Relaxed structures: MgGdPtGe2

In MgGdPtGe2, every Mg atom was replaced by Li, Zn, Cd or In. Each began in the structure of MgGdPtGe2, and the atoms and the lattice relaxed within its symmetry.

MgGdPtGe2 (I-4m2), spin-polarized, relaxed in MS-PBEl (VASP):
{"group": "I-4m2", "cell": {"a": 4.108, "c": 11.141}, "sites": [["Gd", "2a", 0, 0, 0], ["Ge", "4e", 0, 0, 0.3906], ["Mg", "2d", 0, 0.5, 0.75], ["Pt", "2c", 0, 0.5, 0.25]]}

LiGdPtGe2 (I-4m2), spin-polarized, relaxed in r2SCAN (our DFT code):
{"group": "I-4m2", "cell": {"a": 4.092, "c": 10.679}, "sites": [["Gd", "2a", 0, 0, 0], ["Ge", "4e", 0, 0, 0.3851], ["Li", "2d", 0, 0.5, 0.75], ["Pt", "2c", 0, 0.5, 0.25]]}

LiGdPtGe2 (I-4m2), spin-polarized, relaxed in HSE06 (our DFT code):
{"group": "I-4m2", "cell": {"a": 4.09, "c": 10.681}, "sites": [["Gd", "2a", 0, 0, 0], ["Ge", "4e", 0, 0, 0.3851], ["Li", "2d", 0, 0.5, 0.75], ["Pt", "2c", 0, 0.5, 0.25]]}

ZnGdPtGe2 (I-4m2), spin-polarized, unstable to distortion according to a learned potential, relaxed in r2SCAN (our DFT code):
{"group": "I-4m2", "cell": {"a": 4.131, "c": 10.649}, "sites": [["Gd", "2a", 0, 0, 0], ["Ge", "4e", 0, 0, 0.3854], ["Pt", "2c", 0, 0.5, 0.25], ["Zn", "2d", 0, 0.5, 0.75]]}

ZnGdPtGe2 (I-4m2), spin-polarized, unstable to distortion according to a learned potential, relaxed in HSE06 (our DFT code):
{"group": "I-4m2", "cell": {"a": 4.138, "c": 10.648}, "sites": [["Gd", "2a", 0, 0, 0], ["Ge", "4e", 0, 0, 0.3855], ["Pt", "2c", 0, 0.5, 0.25], ["Zn", "2d", 0, 0.5, 0.75]]}

CdGdPtGe2 (I-4m2), spin-polarized, relaxed in r2SCAN (our DFT code):
{"group": "I-4m2", "cell": {"a": 4.212, "c": 11.04}, "sites": [["Cd", "2d", 0, 0.5, 0.75], ["Gd", "2a", 0, 0, 0], ["Ge", "4e", 0, 0, 0.3907], ["Pt", "2c", 0, 0.5, 0.25]]}

CdGdPtGe2 (I-4m2), spin-polarized, relaxed in HSE06 (our DFT code):
{"group": "I-4m2", "cell": {"a": 4.225, "c": 10.97}, "sites": [["Cd", "2d", 0, 0.5, 0.75], ["Gd", "2a", 0, 0, 0], ["Ge", "4e", 0, 0, 0.3899], ["Pt", "2c", 0, 0.5, 0.25]]}

InGdPtGe2 (I-4m2), spin-polarized, unstable to distortion according to a learned potential, relaxed in r2SCAN (our DFT code):
{"group": "I-4m2", "cell": {"a": 4.107, "c": 11.967}, "sites": [["Gd", "2a", 0, 0, 0], ["Ge", "4e", 0, 0, 0.3959], ["In", "2d", 0, 0.5, 0.75], ["Pt", "2c", 0, 0.5, 0.25]]}

InGdPtGe2 (I-4m2), spin-polarized, unstable to distortion according to a learned potential, relaxed in MS-PBEl (VASP):
{"group": "I-4m2", "cell": {"a": 4.072, "c": 12.054}, "sites": [["Gd", "2a", 0, 0, 0], ["Ge", "4e", 0, 0, 0.396], ["In", "2d", 0, 0.5, 0.75], ["Pt", "2c", 0, 0.5, 0.25]]}

InGdPtGe2 (I-4m2), spin-polarized, unstable to distortion according to a learned potential, relaxed in HSE06 (our DFT code):
{"group": "I-4m2", "cell": {"a": 4.159, "c": 11.648}, "sites": [["Gd", "2a", 0, 0, 0], ["Ge", "4e", 0, 0, 0.3943], ["In", "2d", 0, 0.5, 0.75], ["Pt", "2c", 0, 0.5, 0.25]]}

ZnGdPtGe2 (I-4m2), held on the lattice of MgGdPtGe2, spin-polarized, relaxed in PBEsol (our DFT code):
{"group": "I-4m2", "cell": {"a": 4.085, "c": 11.089}, "sites": [["Gd", "2a", 0, 0, 0], ["Ge", "4e", 0, 0, 0.387], ["Pt", "2c", 0, 0.5, 0.25], ["Zn", "2d", 0, 0.5, 0.75]]}

ZnGdPtGe2 (I-4m2), held on the lattice of MgGdPtGe2, spin-polarized, relaxed in r2SCAN (our DFT code):
{"group": "I-4m2", "cell": {"a": 4.121, "c": 11.106}, "sites": [["Gd", "2a", 0, 0, 0], ["Ge", "4e", 0, 0, 0.3865], ["Pt", "2c", 0, 0.5, 0.25], ["Zn", "2d", 0, 0.5, 0.75]]}

ZnGdPtGe2 (I-4m2), held on the lattice of MgGdPtGe2, spin-polarized, relaxed in HSE06 (our DFT code):
{"group": "I-4m2", "cell": {"a": 4.128, "c": 11.061}, "sites": [["Gd", "2a", 0, 0, 0], ["Ge", "4e", 0, 0, 0.3866], ["Pt", "2c", 0, 0.5, 0.25], ["Zn", "2d", 0, 0.5, 0.75]]}
